Relaxed point defects in Cu7Ag (Fm-3m)

Each is one defect in a periodic cell, named by the atoms that it adds and removes. Nearby atoms may have rearranged, and its site needn't be the most stable one. Unless it was free, the lattice is the bulk crystal's, which may come from another functional.

One interstitial Ne atom (Ag8Cu56Ne), relaxed in r2SCAN with the lattice free:
65
Lattice="7.3814 0 -7.3814 -7.3814 -7.3814 0 0 7.3814 -7.3814" pbc="T T T"
Cu 1.858 1.881 -14.695
Cu 5.5 5.524 -14.695
Cu 1.858 3.623 -12.954
Cu 3.758 5.524 -12.954
Cu 1.858 0.068 -12.881
Cu 7.314 5.524 -12.881
Cu 0.002 -3.689 -11.07
Ag 0.003 -0.003 -11.07
Cu 3.689 -0.002 -11.07
Cu 1.858 1.809 -11.14
Cu 5.572 5.524 -11.14
Ag 3.663 3.718 -11.045
Cu -3.238 -1.845 -9.227
Cu -0.008 -1.845 -9.227
Cu 1.845 0.008 -9.227
Cu -1.809 0.068 -9.214
Cu 5.5 0.068 -9.239
Cu -0.068 1.809 -9.214
Cu 3.758 1.809 -9.239
Cu -3.623 1.881 -9.214
Cu 7.314 1.881 -9.239
Cu 1.845 3.238 -9.227
Cu -1.881 3.623 -9.214
Cu 5.572 3.623 -9.239
Ne 1.845 5.536 -9.227
Cu -1.845 -5.536 -7.36
Ag 0.003 -3.688 -7.384
Cu 3.689 -3.689 -7.384
Cu 1.845 -1.845 -7.374
Ag -3.718 -0.027 -7.409
Cu 0.002 -0.002 -7.384
Ag 3.688 -0.003 -7.384
Cu -1.845 1.845 -7.351
Ag 0.027 3.718 -7.409
Cu 3.69 3.692 -7.382
Cu -1.809 -1.833 -7.314
Cu 1.833 1.809 -7.314
Cu -5.536 -1.845 -6.928
Cu -0.068 -1.833 -5.572
Cu 1.833 0.068 -5.572
Cu -1.845 -7.36 -5.536
Cu -3.669 -5.536 -5.536
Cu -0.021 -5.536 -5.536
Cu -1.845 -3.712 -5.536
Cu -3.623 -1.833 -5.5
Cu -1.845 0.03 -5.536
Cu -3.661 1.845 -5.536
Cu -0.03 1.845 -5.536
Cu 1.833 3.623 -5.5
Cu -1.845 3.661 -5.536
Cu 1.845 -1.845 -4.144
Cu -1.881 -1.833 -3.758
Cu 1.833 1.881 -3.758
Cu -1.845 -5.536 -3.712
Ag -3.693 -3.688 -3.688
Cu 0.001 -3.69 -3.69
Cu -5.536 -1.845 -3.698
Ag 0.027 -0.027 -3.663
Cu 3.69 -0.001 -3.69
Cu -1.845 1.845 -3.721
Cu -5.536 -6.928 -1.845
Cu -5.536 -3.698 -1.845
Cu -3.683 -1.845 -1.845
Cu -0.453 -1.845 -1.845
Cu 0.001 -0.001 -0.001
